Relaxed structures from a DFT study of a free-standing (011) film of 8 cation layers cut from monoclinic (P21/c) HfO2; at +1.5% biaxial strain, bare

They can include metastable forms, forms that only their symmetry keeps from distorting, and reference structures, such as a clean host or a free molecule. Many lattices were held, and may come from another functional. Learned potentials proposed many of the starting structures, and made any amorphous part.

A bulk crystal (HfO2), relaxed in r2SCAN+rVV10 with the lattice of the film's plane held:
{"group": "P-1", "cell": {"a": 5.163, "b": 5.168, "c": 5.291, "alpha": 91.42, "beta": 99.65, "gamma": 90.28}, "sites": [["Hf", "2i", 0.2737, 0.4566, 0.7076], ["Hf", "2i", 0.2776, 0.0398, 0.2074], ["O", "2i", 0.0684, 0.3315, 0.3448], ["O", "2i", 0.0691, 0.1684, 0.8463], ["O", "2i", 0.4497, 0.7572, 0.4786], ["O", "2i", 0.4498, 0.7432, 0.9787]]}

A film (16 Hf and 32 O atoms), relaxed in r2SCAN+rVV10:
48
Lattice="5.1631 0 0 0.8613 7.4375 0 0 0 27.3" pbc="T T F"
O 4.13 7.309 6.995
O 0.676 2.714 7.238
O 1.506 6.229 7.381
Hf 2.023 4.232 7.618
Hf 1.684 0.782 7.669
O 2.96 2.396 8.066
O 3.896 4.746 8.192
Hf 4.959 6.474 8.603
O 5.202 0.871 9.081
Hf 4.618 2.908 9.079
O 1.017 4.422 9.279
O 2.424 0.02 9.402
O 3.353 3.48 10.637
O 5.635 6.378 10.81
Hf 1.149 0.439 10.961
O 0.531 2.499 10.989
Hf 1.64 4.483 11.298
O 2.82 6.061 11.748
O 2.893 1.017 11.931
Hf 4.082 2.593 12.418
O 5.194 4.55 12.705
Hf 4.552 6.62 12.702
O 5.24 0.677 12.849
O 2.391 3.61 13.031
O 3.298 7.122 14.269
O 4.751 2.618 14.451
Hf 1.136 4.112 14.598
O 5.658 6.182 14.594
Hf 0.745 0.702 14.882
O 1.934 2.277 15.369
O 2.868 4.671 15.552
Hf 4.048 6.249 16.002
O 4.296 0.795 16.311
Hf 3.678 2.856 16.339
O 5.217 4.355 16.489
O 2.336 7.252 16.663
O 2.403 3.275 17.898
O 4.671 6.31 18.021
Hf 0.209 0.387 18.221
O 4.788 2.424 18.219
Hf 0.729 4.258 18.697
O 1.792 5.986 19.108
O 1.867 0.899 19.234
Hf 3.143 2.512 19.631
Hf 3.665 6.5 19.682
O 4.182 4.503 19.919
O 4.151 0.581 20.061
O 1.558 3.423 20.305
